Relaxed point defects in Sr4Ti3O10 (I4/mmm)

Each is one defect in a periodic cell, named by the atoms that it adds and removes. Nearby atoms may have rearranged, and its site needn't be the most stable one. Unless it was free, the lattice is the bulk crystal's, which may come from another functional.

Lu in place of one Ti atom (LuO50Sr20Ti14, charge -1), loosely relaxed in r2SCAN:
85
Lattice="7.8092 3.9046 0 3.9046 -7.8092 0 1.9523 1.9523 -14.0721" pbc="T T T"
O 5.855 -5.863 -12.248
O 5.841 -1.903 -12.15
Sr 7.82 -3.886 -12.147
O 9.716 -1.97 -12.149
Sr 3.92 -0.008 -12.145
Sr 7.811 0.001 -12.134
Sr 11.696 0.01 -12.145
O 9.78 1.914 -12.147
O 5.902 1.969 -12.149
Sr 7.798 3.889 -12.144
O 9.757 -3.906 -10.161
O 5.873 -3.761 -10.173
O 3.906 -1.952 -10.164
O 7.785 -1.927 -10.174
O 11.57 -1.941 -10.163
O 5.883 0.025 -10.175
O 9.742 -0.026 -10.173
O 4.048 1.93 -10.162
O 7.836 1.928 -10.174
Lu 5.856 -5.856 -10.096
Ti 9.72 -1.96 -10.109
Ti 5.85 -1.913 -10.109
Ti 9.768 1.915 -10.108
Ti 5.897 1.96 -10.112
O 9.75 3.763 -10.149
Sr 7.805 0 -8.355
Sr 3.901 -3.898 -8.34
Sr 7.808 -3.889 -8.341
Sr 3.92 -0.008 -8.344
Sr 7.801 3.886 -8.345
O 9.698 -1.965 -8.153
O 5.84 -1.883 -8.154
O 9.778 1.873 -8.152
O 5.923 1.97 -8.154
O 5.856 -5.841 -7.955
O 3.877 -3.877 -5.888
O 7.831 -3.885 -5.888
O 3.931 -0.019 -5.887
O 7.811 -0.006 -5.891
O 7.787 3.884 -5.893
Sr 5.857 -1.95 -5.69
Sr 9.752 -1.951 -5.683
Sr 9.763 1.947 -5.686
Sr 5.865 1.952 -5.686
Sr 5.859 -5.851 -5.624
O 3.896 -5.855 -3.915
Ti 3.902 -3.9 -3.936
O 5.854 -3.895 -3.913
Ti 7.813 -3.9 -3.936
O 9.759 -3.905 -3.9
O 7.812 -1.952 -3.908
O 3.905 -1.949 -3.901
O 1.954 -0.008 -3.914
Ti 3.909 -0.003 -3.934
O 5.862 -0.005 -3.909
Ti 7.81 0 -3.935
O 9.759 0.006 -3.909
O 7.806 1.948 -3.909
O 3.914 1.953 -3.915
Ti 7.806 3.901 -3.941
O 3.897 -3.894 -1.975
O 7.79 -3.91 -1.973
O 3.919 0.011 -1.973
O 7.816 -0.017 -1.972
O 7.814 3.906 -1.995
Sr 5.863 -5.852 -1.928
Sr 1.956 -1.955 -1.934
Sr 5.858 -1.953 -1.926
Sr 9.758 -1.946 -1.935
Sr 5.853 1.948 -1.936
O 7.812 1.941 -0.05
O 3.901 -5.846 -0.044
Ti 3.905 -3.905 0
O 5.847 -3.908 -0.031
Ti 7.81 -3.903 0.001
O 9.75 -3.908 -0.049
O 7.812 -1.961 -0.027
O 3.901 -1.942 -0.033
O 1.963 0.004 -0.045
Ti 3.903 0 0
O 5.865 0.004 -0.029
Ti 7.808 0.002 0
O 9.762 -0.001 -0.023
O 3.907 1.953 -0.025
Ti 7.81 3.905 -0.026

Lu in place of one Ti atom (LuO50Sr20Ti14, charge +1), loosely relaxed in r2SCAN:
85
Lattice="7.8092 3.9046 0 3.9046 -7.8092 0 1.9523 1.9523 -14.0721" pbc="T T T"
O 7.691 -2.294 -14.061
O 9.53 -0.071 -14.053
O 5.986 3.903 -14.063
O 5.858 -4.472 -12.666
Sr 8.05 -3.858 -12.06
O 9.76 -1.948 -12.102
O 5.832 -1.842 -12.122
Sr 3.929 -0.007 -12.093
Sr 7.79 0.03 -12.098
Sr 11.468 0.034 -12.067
O 5.883 1.915 -12.134
O 9.769 1.946 -12.125
Sr 7.786 3.871 -12.115
O 5.825 -5.847 -12.03
O 9.753 3.969 -10.257
O 9.795 -3.892 -10.16
Ti 5.863 -1.965 -10.151
O 7.802 -1.952 -10.173
O 3.895 -1.928 -10.167
O 5.856 0.023 -10.151
O 7.813 1.982 -10.176
Ti 9.773 -1.93 -10.105
O 11.707 -1.907 -10.085
O 9.73 0.027 -10.128
Ti 5.851 1.938 -10.1
O 3.908 1.983 -10.126
Ti 9.746 1.996 -10.142
Ti 5.854 -5.815 -9.965
O 5.85 -3.892 -10.037
Sr 7.841 -3.856 -8.367
Sr 3.862 -3.825 -8.366
Sr 3.935 -0.021 -8.369
Sr 7.79 0.005 -8.383
Sr 7.796 3.891 -8.372
O 5.857 -1.886 -8.182
O 9.704 -1.946 -8.173
O 5.886 1.968 -8.182
O 9.77 2.041 -8.206
O 5.866 -5.919 -8.119
O 7.793 -3.915 -5.926
O 3.876 -3.753 -5.932
O 3.934 -0.027 -5.908
O 7.837 0.074 -5.907
O 7.785 3.83 -5.944
Sr 5.903 -5.867 -5.719
Sr 5.837 -1.946 -5.728
Sr 9.74 -1.934 -5.742
Sr 5.859 1.952 -5.727
Sr 9.763 1.96 -5.733
O 3.899 -5.817 -4.174
Ti 3.911 -3.935 -4.008
O 5.841 -3.903 -3.971
Ti 7.81 -3.898 -4.002
O 7.808 -1.947 -3.983
O 1.965 -0.01 -3.965
Ti 3.912 -0.024 -3.982
Ti 7.809 0.018 -3.986
Ti 7.809 3.917 -4.017
O 9.739 -3.906 -3.949
O 5.875 0.013 -3.95
O 9.758 0.025 -3.924
O 3.905 1.955 -3.937
O 3.914 -1.95 -3.846
O 7.802 1.978 -3.821
O 11.722 -3.519 -2.156
Sr 5.937 -5.824 -2.057
Sr 9.674 -1.946 -2.067
O 3.889 -4.085 -1.95
O 7.7 -3.896 -1.994
Sr 2.022 -2.003 -2.032
Sr 5.866 -1.934 -2.013
O 7.822 -0.101 -1.98
O 3.993 0.038 -1.993
Sr 5.796 1.904 -2.018
Lu 7.815 3.846 -0.158
O 9.622 -3.806 -0.106
O 3.925 -1.994 -0.109
O 2.099 0.088 -0.083
O 8.014 1.795 -0.075
Ti 7.773 -3.898 -0.045
Ti 3.899 -3.797 -0.007
O 9.836 -0.361 -0.013
Ti 7.798 -0.066 -0.04
O 5.906 0.023 -0.011
Ti 3.934 0.078 -0.032
